Relaxed point defects in Zn4Se3S (R3m)

Each is one defect in a periodic cell, named by the atoms that it adds and removes. Nearby atoms may have rearranged, and its site needn't be the most stable one. Unless it was free, the lattice is the bulk crystal's, which may come from another functional.

One interstitial Ga atom (GaS7Se21Zn28, charge +3), loosely relaxed in r2SCAN:
57
Lattice="-9.8931 3.4271 0 -1.9786 10.2812 0 -1.9786 -1.1424 -12.9302" pbc="T T T"
Zn -7.903 2.272 -12.885
Zn -3.979 2.271 -12.883
Zn -9.897 5.705 -12.911
Zn -5.914 5.678 -12.88
Zn -3.988 9.129 -12.876
Zn -11.859 9.165 -12.875
Zn -7.909 9.171 -12.892
S -7.919 2.271 -10.574
S -3.957 2.289 -10.574
S -9.896 5.711 -10.578
S -5.928 5.706 -10.555
S -11.879 9.141 -10.571
S -7.906 9.14 -10.562
S -3.954 9.145 -10.57
Zn -7.909 6.85 -10.191
Zn -3.935 0.011 -9.915
Zn -9.878 3.414 -9.921
Zn -5.938 3.398 -9.921
Zn -11.88 6.866 -9.919
Zn -3.94 6.875 -9.916
Zn -9.901 10.275 -9.921
Se -9.933 3.413 -7.457
Se -5.901 3.4 -7.46
Se -2.015 3.397 -7.456
Se -3.921 6.816 -7.452
Se -9.884 10.323 -7.457
Se -5.941 10.323 -7.453
Se -7.909 6.855 -7.352
Zn -7.907 4.392 -6.708
Zn -10.047 8.084 -6.709
Zn -5.765 8.088 -6.707
Zn -11.867 11.424 -6.65
Zn -5.934 1.137 -6.605
Zn -1.973 1.138 -6.61
Zn -3.959 4.555 -6.613
Ga -7.911 6.86 -4.963
Se -2.024 1.127 -4.159
Se -3.926 4.527 -4.161
Se -11.87 11.428 -4.175
Se -7.895 11.464 -4.155
Se -7.937 4.605 -4.142
Se -9.86 7.991 -4.138
Se -5.943 7.968 -4.136
Zn -3.947 2.277 -3.219
Zn -2.207 5.836 -3.153
Zn -5.802 5.607 -3.148
Zn -10.049 5.655 -3.14
Zn -7.872 9.295 -3.139
Zn -3.737 9.267 -3.147
Zn -9.876 12.314 -3.149
Se -3.966 2.289 -0.823
Se -9.911 5.705 -0.777
Se -5.933 5.704 -0.782
Se -1.956 5.702 -0.801
Se -7.913 9.146 -0.774
Se -3.981 9.113 -0.793
Se -9.907 12.588 -0.799

One interstitial Ga atom (GaS7Se21Zn28, charge -1), relaxed in r2SCAN:
57
Lattice="-9.8931 3.4271 0 -1.9786 10.2812 0 -1.9786 -1.1424 -12.9302" pbc="T T T"
Zn -7.922 2.323 -12.889
Zn -3.947 2.301 -12.907
Zn -9.868 5.688 -12.862
Zn -7.92 9.188 -12.92
Zn -5.927 5.739 -12.799
Zn -3.969 9.161 -12.797
Zn -3.722 6.565 -11.21
S -6.606 5.294 -10.677
S -11.614 8.907 -10.675
S -1.931 -0.567 -10.577
S -8.031 2.167 -10.568
S -4.062 2.395 -10.577
S -7.947 9.277 -10.605
S -9.898 5.841 -10.546
Zn -4.017 0.163 -9.851
Zn -9.77 3.612 -9.864
Zn -11.913 6.758 -9.861
Zn -9.935 10.252 -9.85
Zn -6.078 3.281 -9.813
Zn -7.914 7.019 -9.799
Ga -5.255 7.583 -9.686
Se -9.909 3.441 -7.401
Se -5.971 3.423 -7.373
Se -2.007 3.417 -7.403
Se -3.917 6.832 -7.439
Se -9.901 10.285 -7.39
Se -5.968 10.302 -7.38
Se -7.951 6.872 -7.341
Zn -1.992 1.145 -6.556
Zn -3.973 4.582 -6.582
Zn -9.933 8.004 -6.554
Zn -5.88 7.97 -6.599
Zn -11.886 11.428 -6.573
Zn -5.951 1.151 -6.524
Zn -7.953 4.574 -6.55
Se -1.991 1.15 -4.105
Se -7.948 4.562 -4.111
Se -3.982 4.579 -4.13
Se -9.934 8.023 -4.113
Se -5.924 7.997 -4.145
Se -11.897 11.444 -4.114
Se -7.944 11.44 -4.085
Zn -3.962 2.302 -3.278
Zn -9.904 5.739 -3.266
Zn -5.97 5.711 -3.292
Zn -2.018 5.738 -3.272
Zn -7.903 9.123 -3.34
Zn -3.976 9.151 -3.239
Zn -9.926 12.575 -3.228
Se -5.943 5.71 -0.889
Se -7.821 9.079 -0.918
Se -3.966 2.324 -0.841
Se -9.893 5.741 -0.847
Se -1.971 5.738 -0.819
Se -3.967 9.167 -0.796
Se -9.907 12.561 -0.782
Zn -9.739 10.203 -0.077

One interstitial Ga atom (GaS7Se21Zn28, atomic moments summing to 0.6 μB), loosely relaxed in r2SCAN:
57
Lattice="-9.8931 3.4271 0 -1.9786 10.2812 0 -1.9786 -1.1424 -12.9302" pbc="T T T"
Zn -7.938 2.287 -12.926
Zn -9.897 5.725 -12.918
S -1.942 -0.34 -10.76
S -11.793 8.935 -10.661
S -8.028 2.197 -10.596
S -4.023 2.449 -10.61
S -6.096 5.421 -10.641
S -9.733 5.827 -10.594
S -8.009 9.266 -10.616
Zn -4.144 0.289 -9.855
Zn -6.087 3.262 -9.855
Zn -9.77 3.588 -9.86
Zn -3.914 6.171 -9.917
Zn -11.786 6.713 -9.884
Zn -7.764 6.988 -9.859
Zn -10.002 10.252 -9.879
Ga -5.137 8.17 -9.714
Se -9.912 3.394 -7.42
Se -5.972 3.378 -7.409
Se -1.977 3.372 -7.435
Se -3.918 6.712 -7.353
Se -7.915 6.826 -7.412
Se -9.906 10.256 -7.435
Se -5.966 10.311 -7.379
Zn -7.94 4.536 -6.565
Zn -9.896 7.974 -6.616
Zn -5.908 7.955 -6.616
Zn -11.867 11.385 -6.575
Zn -1.971 1.117 -6.542
Zn -3.965 4.437 -6.516
Zn -7.961 11.403 -6.514
Se -9.907 8.027 -4.184
Se -5.928 7.996 -4.151
Se -1.991 1.124 -4.105
Se -3.979 4.545 -4.098
Se -7.946 4.564 -4.133
Se -11.902 11.437 -4.131
Se -7.954 11.431 -4.086
Zn -3.966 2.266 -3.275
Zn -5.966 5.711 -3.313
Zn -1.986 5.72 -3.326
Zn -9.911 5.758 -3.342
Zn -7.912 9.123 -3.317
Zn -3.972 9.13 -3.225
Zn -9.933 12.575 -3.248
Se -5.98 5.698 -0.879
Se -2.009 5.727 -0.887
Se -9.916 5.804 -0.928
Se -7.921 9.138 -0.883
Se -3.979 2.303 -0.842
Se -3.975 9.143 -0.763
Se -9.941 12.581 -0.803
Zn -9.906 10.262 -0.058
Zn -9.909 3.536 -0.022
Zn -1.997 3.456 -0.015
Zn -3.999 6.803 -0.013
Zn -5.979 10.309 -0.005

One interstitial Ga atom (GaS7Se21Zn28, charge +2, atomic moments summing to 0.8 μB), relaxed in r2SCAN:
57
Lattice="-9.8931 3.4271 0 -1.9786 10.2812 0 -1.9786 -1.1424 -12.9302" pbc="T T T"
Zn -5.934 5.667 -12.927
S -7.917 2.273 -10.629
S -3.959 2.284 -10.631
S -9.911 5.707 -10.648
S -5.933 5.704 -10.602
S -7.913 9.137 -10.615
S -3.948 9.149 -10.619
S -11.884 9.15 -10.648
Zn -3.947 0.003 -9.995
Zn -9.879 3.427 -9.996
Zn -5.934 3.414 -9.953
Zn -7.926 6.841 -9.995
Zn -11.876 6.862 -9.994
Zn -3.955 6.867 -9.992
Zn -9.898 10.274 -9.985
Se -9.891 3.435 -7.48
Se -5.932 3.422 -7.489
Se -2.001 3.547 -7.521
Se -8.008 6.776 -7.52
Se -3.965 6.862 -7.473
Se -9.779 10.243 -7.514
Se -5.924 10.28 -7.478
Zn -1.964 1.353 -6.705
Zn -6.116 7.896 -6.702
Zn -11.685 11.335 -6.709
Zn -5.906 1.181 -6.583
Zn -7.874 4.536 -6.589
Zn -3.999 4.561 -6.582
Zn -9.889 7.999 -6.595
Ga -3.954 9.136 -5.771
Se -1.984 1.145 -4.169
Se -7.906 4.585 -4.17
Se -3.951 4.554 -4.164
Se -9.899 7.996 -4.173
Se -5.945 7.992 -4.168
Se -11.867 11.419 -4.175
Se -7.943 11.417 -4.165
Zn -7.889 2.332 -3.292
Zn -4.012 2.281 -3.293
Zn -9.85 5.725 -3.298
Zn -5.906 5.67 -3.292
Zn -1.982 5.668 -3.29
Zn -7.948 9.155 -3.288
Zn -3.951 9.131 -3.09
Se -3.961 2.288 -0.877
Se -9.909 5.71 -0.882
Se -5.936 5.713 -0.876
Se -1.987 5.712 -0.874
Se -7.914 9.134 -0.871
Se -9.898 12.565 -0.876
Se -3.961 9.137 -0.75
Zn -7.919 6.845 -0.052
Zn -5.941 3.425 -0.032
Zn -1.979 3.43 -0.036
Zn -9.854 3.452 -0.016
Zn -9.895 10.278 -0.047
Zn -5.965 10.305 -0.011

One interstitial Ga atom (GaS16Se48Zn64, charge +1), relaxed in r2SCAN:
129
Lattice="-15.8289 0 0 -7.9145 -13.7082 0 -7.9145 4.5694 12.9302" pbc="T T T"
Zn -23.717 -13.686 0.006
Zn -11.898 -13.684 0.007
Zn -17.807 -3.455 0.009
S -21.769 -10.278 2.317
S -17.806 -10.276 2.32
S -13.843 -10.278 2.317
S -9.892 -10.268 2.323
S -19.785 -6.845 2.318
S -15.827 -6.845 2.319
S -11.87 -6.847 2.323
S -7.913 -6.847 2.323
S -17.806 -3.42 2.33
S -13.846 -3.424 2.321
S -9.892 -3.42 2.322
S -5.938 -3.423 2.321
S -15.833 0.004 2.327
S -11.875 0.003 2.317
S -7.91 0.003 2.315
S -3.952 0.005 2.328
Zn -21.769 -12.562 2.984
Zn -17.806 -12.569 2.963
Zn -13.845 -12.561 2.984
Zn -9.891 -12.544 3.016
Zn -19.794 -9.129 2.965
Zn -15.817 -9.129 2.967
Zn -11.866 -9.123 3.016
Zn -7.915 -9.124 3.015
Zn -17.806 -5.704 2.988
Zn -13.841 -5.703 3.015
Zn -9.89 -5.701 3.015
Zn -5.94 -5.702 3.014
Zn -15.818 -2.28 3.013
Zn -11.867 -2.282 3.012
Zn -7.915 -2.281 3.012
Zn -3.964 -2.28 3.012
Se -19.839 -9.105 5.434
Se -15.775 -9.104 5.435
Se -17.806 -5.613 5.45
Se -13.932 1.1 5.446
Se -9.891 1.086 5.432
Se -5.851 1.1 5.447
Se -23.753 -9.132 5.474
Se -11.862 -9.132 5.474
Se -21.768 -5.699 5.472
Se -13.845 -5.698 5.473
Se -9.892 -5.707 5.471
Se -19.78 -2.275 5.47
Se -15.833 -2.275 5.47
Se -11.875 -2.289 5.471
Se -7.91 -2.29 5.471
Se -17.805 1.141 5.472
Zn -19.925 -11.494 6.253
Zn -15.688 -11.493 6.25
Zn -23.777 -11.399 6.343
Zn -11.833 -11.4 6.344
Zn -21.813 -7.961 6.33
Zn -13.798 -7.959 6.334
Zn -9.893 -7.983 6.327
Zn -17.807 -7.831 6.266
Zn -11.864 -4.567 6.327
Zn -7.92 -4.568 6.326
Zn -19.817 -4.538 6.34
Zn -15.795 -4.537 6.342
Zn -13.852 -1.173 6.341
Zn -9.892 -1.194 6.331
Zn -5.933 -1.174 6.339
Zn -17.807 -1.136 6.332
Ga -17.806 -10.282 7.167
Se -25.721 -7.993 8.77
Se -21.773 -7.99 8.77
Se -13.841 -7.989 8.773
Se -17.807 -7.932 8.825
Se -23.744 -4.567 8.769
Se -19.789 -4.558 8.778
Se -15.825 -4.558 8.779
Se -11.87 -4.567 8.77
Se -21.76 -1.146 8.777
Se -17.808 -1.14 8.774
Se -13.855 -1.146 8.778
Se -9.893 -1.148 8.77
Se -19.777 2.286 8.78
Se -15.838 2.285 8.781
Se -11.929 2.258 8.817
Se -7.858 2.258 8.816
Zn -25.722 -10.267 9.627
Zn -21.817 -10.252 9.65
Zn -13.799 -10.252 9.65
Zn -23.754 -6.843 9.623
Zn -19.835 -6.818 9.649
Zn -11.858 -6.842 9.624
Zn -21.773 -3.427 9.626
Zn -17.808 -3.417 9.629
Zn -13.842 -3.427 9.627
Zn -9.892 -3.435 9.622
Zn -11.875 -0.05 9.647
Zn -7.911 -0.05 9.646
Zn -19.781 0.001 9.628
Zn -15.834 0.001 9.628
Zn -15.78 -6.818 9.651
Zn -9.894 3.429 9.792
Se -27.697 -6.849 12.067
Se -23.745 -6.849 12.066
Se -19.789 -6.844 12.079
Se -15.826 -6.844 12.08
Se -25.722 -3.424 12.065
Se -21.765 -3.423 12.069
Se -17.808 -3.421 12.07
Se -13.85 -3.423 12.069
Se -23.741 -0.002 12.078
Se -19.784 0.002 12.069
Se -15.831 0.002 12.069
Se -11.874 -0.002 12.078
Se -21.76 3.431 12.079
Se -17.808 3.43 12.069
Se -13.855 3.431 12.079
Se -9.894 3.429 12.162
Zn -27.694 -9.129 12.919
Zn -23.75 -9.129 12.917
Zn -25.72 -5.704 12.915
Zn -21.772 -5.702 12.919
Zn -17.808 -5.696 12.925
Zn -13.842 -5.703 12.918
Zn -23.743 -2.288 12.92
Zn -19.786 -2.279 12.924
Zn -15.829 -2.279 12.924
Zn -11.871 -2.288 12.919
Zn -21.757 1.142 12.923
Zn -17.808 1.147 12.923
Zn -13.858 1.143 12.923
